Relaxed crystal structures

SiHCl3 (Pnma), relaxed in r2SCAN+rVV10:
{"group": "Pnma", "cell": {"a": 7.934, "b": 9.477, "c": 6.319}, "sites": [["Si", "4c", 0.069, 0.25, 0.0058], ["H", "4c", 0.8945, 0.25, 0.08], ["Cl", "4c", 0.0724, 0.25, 0.6836], ["Cl", "8d", 0.1917, 0.0766, 0.117]]}

GeHCl3 (Pnma), relaxed in r2SCAN+rVV10:
{"group": "Pnma", "cell": {"a": 7.932, "b": 9.445, "c": 6.361}, "sites": [["Ge", "4c", 0.0532, 0.25, 0.0094], ["H", "4c", 0.8728, 0.25, 0.0837], ["Cl", "4c", 0.0674, 0.25, 0.6742], ["Cl", "8d", 0.189, 0.0708, 0.125]]}

LuSiH4Cl3 (R-3), relaxed in r2SCAN+rVV10:
{"group": "R-3", "cell": {"a": 6.637, "c": 29.724}, "sites": [["Lu", "6c", 0, 0, 0.3331], ["Cl", "18f", 0.3587, -0.0009, 0.0491], ["Si", "6c", 0, 0, 0.1555], ["H", "6c", 0, 0, 0.2053], ["H", "18f", 0.188, 0.228, 0.1388]]}

Mg3Ge2H6Cl8 (P-3), relaxed in r2SCAN+rVV10:
{"group": "P-3", "cell": {"a": 6.276, "c": 11.805}, "sites": [["Mg", "1a", 0, 0, 0], ["Mg", "2d", "1/3", "2/3", -0.0006], ["Cl", "6g", 0.3337, 0.0003, 0.116], ["Ge", "2d", "1/3", "2/3", 0.3935], ["Cl", "2d", "1/3", "2/3", 0.5783], ["H", "6g", 0.602, 0.8132, 0.3595]]}

GeSiH2Cl6 (Cm), relaxed in r2SCAN+rVV10:
{"group": "Cm", "cell": {"a": 11.573, "b": 7.702, "c": 7.054, "beta": 122.81}, "sites": [["Ge", "2a", 0, 0, 0], ["Si", "2a", 0.4811, 0, 0.4266], ["H", "4b", 0.0788, 0.1686, 0.091], ["Cl", "2a", 0.3495, 0, 0.0859], ["Cl", "2a", 0.3713, 0, 0.5733], ["Cl", "2a", 0.8381, 0, 0.0643], ["Cl", "2a", 0.9072, 0, 0.6422], ["Cl", "4b", 0.0997, 0.2857, 0.5213]]}

GaHCl2 (P-1), relaxed in r2SCAN+rVV10:
{"group": "P-1", "cell": {"a": 5.953, "b": 4.82, "c": 7.24, "alpha": 114.22, "beta": 89.41, "gamma": 68.2}, "sites": [["Ga", "2i", 0.0189, 0.0741, 0.2419], ["Cl", "2i", 0.2221, 0.6228, -0.0859], ["Cl", "2i", 0.2994, 0.2569, 0.3386], ["H", "2i", 0.8762, 0.9691, 0.3552]]}

CsBe2H3Cl2 (P321), relaxed in r2SCAN+rVV10:
{"group": "P321", "cell": {"a": 4.409, "c": 9.305}, "sites": [["Cs", "1b", 0, 0, 0.5], ["Be", "2d", "1/3", "2/3", 0.0498], ["Cl", "2d", "1/3", "2/3", 0.2665], ["H", "3e", 0.386, 0, 0]]}

GeSiH2Cl6 (Pmn21), relaxed in r2SCAN+rVV10:
{"group": "Pmn2_1", "cell": {"a": 9.471, "b": 7.93, "c": 6.351}, "sites": [["Ge", "2a", 0, 0.8078, 0.0094], ["H", "2a", 0, 0.6273, 0.0841], ["Cl", "2a", 0, 0.8188, 0.6735], ["Cl", "4b", 0.1795, 0.942, 0.1229], ["Si", "2a", 0, 0.3155, 0.4938], ["H", "2a", 0, 0.1409, 0.4205], ["Cl", "2a", 0, 0.3212, 0.8143], ["Cl", "4b", 0.1731, 0.4392, 0.3814]]}

GeSiH2Cl6 (Pmn21), relaxed in PBE0:
{"group": "Pmn2_1", "cell": {"a": 10.518, "b": 8.909, "c": 7.123}, "sites": [["Ge", "2a", 0, 0.8253, 0.007], ["H", "2a", 0, 0.663, 0.0703], ["Cl", "2a", 0, 0.8398, 0.7088], ["Cl", "4b", 0.1631, 0.9404, 0.109], ["Si", "2a", 0, 0.335, 0.4897], ["H", "2a", 0, 0.1786, 0.4264], ["Cl", "2a", 0, 0.3427, 0.7745], ["Cl", "4b", 0.1568, 0.4423, 0.3905]]}

LuSiH4Cl3 (R-3), relaxed in PBE0:
{"group": "R-3", "cell": {"a": 6.817, "c": 33.846}, "sites": [["Lu", "6c", 0, 0, 0.3333], ["Cl", "18f", 0.3723, -0.0002, 0.0433], ["Si", "6c", 0, 0, 0.1551], ["H", "6c", 0, 0, 0.1989], ["H", "18f", 0.1802, 0.2231, 0.1404]]}

GeSiH2Cl6 (Pmc21), relaxed in r2SCAN+rVV10:
{"group": "Pmc2_1", "cell": {"a": 9.47, "b": 6.341, "c": 7.927}, "sites": [["Ge", "2a", 0, 0.7592, 0.0532], ["H", "2a", 0, 0.8346, 0.8728], ["Cl", "2a", 0, 0.4226, 0.065], ["Cl", "4c", 0.1792, 0.8729, 0.1888], ["Si", "2b", 0.5, 0.7429, 0.9307], ["H", "2b", 0.5, 0.6706, 0.1057], ["Cl", "2b", 0.5, 0.0638, 0.9247], ["Cl", "4c", 0.3268, 0.6299, 0.808]]}

GeSiH2Cl6 (P3), relaxed in r2SCAN+rVV10:
{"group": "P3", "cell": {"a": 6.349, "c": 7.194}, "sites": [["Ge", "1b", "1/3", "2/3", 0.325], ["H", "1b", "1/3", "2/3", 0.5348], ["Cl", "3d", 0.6561, 0.685, 0.2206], ["Si", "1c", "2/3", "1/3", 0.694], ["H", "1c", "2/3", "1/3", 0.4907], ["Cl", "3d", 0.3556, 0.3148, 0.7878]]}
